Relaxed crystal structures

Na2AgTl (Cmcm), relaxed in r2SCAN:
{"group": "Cmcm", "cell": {"a": 9.746, "b": 7.398, "c": 5.688}, "sites": [["Na", "8g", 0.1871, 0.3218, 0.25], ["Ag", "4a", 0, 0, 0], ["Tl", "4c", 0, 0.6608, 0.25]]}

Na2AgPb (Cmcm), relaxed in r2SCAN:
{"group": "Cmcm", "cell": {"a": 9.981, "b": 7.456, "c": 5.661}, "sites": [["Na", "8g", 0.1908, 0.3274, 0.25], ["Ag", "4a", 0, 0, 0], ["Pb", "4c", 0, 0.6653, 0.25]]}

KAg2Bi (Cmmm), relaxed in r2SCAN:
{"group": "Cmmm", "cell": {"a": 4.96, "b": 8.874, "c": 6.212}, "sites": [["K", "2a", 0, 0, 0], ["Ag", "4j", 0, 0.1711, 0.5], ["Bi", "2c", 0.5, 0, 0.5]]}

KAg2Bi (Cmmm), relaxed in r2SCAN:
{"group": "Cmmm", "cell": {"a": 9.436, "b": 5.651, "c": 5.281}, "sites": [["K", "2a", 0, 0, 0], ["Ag", "4f", 0.25, 0.25, 0.5], ["Bi", "2c", 0.5, 0, 0.5]]}

NaAgPb2 (Cmcm), relaxed in r2SCAN:
{"group": "Cmcm", "cell": {"a": 9.882, "b": 8.065, "c": 5.456}, "sites": [["Ag", "4a", 0, 0, 0], ["Pb", "8g", 0.2587, 0.1204, 0.25], ["Na", "4c", 0, 0.3551, 0.25]]}

Li2AgBi (Cmcm), relaxed in r2SCAN:
{"group": "Cmcm", "cell": {"a": 8.241, "b": 7.676, "c": 5.509}, "sites": [["Li", "8g", 0.1811, 0.3354, 0.25], ["Ag", "4a", 0, 0, 0], ["Bi", "4c", 0, 0.6811, 0.25]]}

Mg2AgTl (Cmcm), relaxed in r2SCAN:
{"group": "Cmcm", "cell": {"a": 8.402, "b": 7.192, "c": 5.724}, "sites": [["Mg", "8g", 0.1852, 0.313, 0.25], ["Ag", "4a", 0, 0, 0], ["Tl", "4c", 0, 0.6513, 0.25]]}
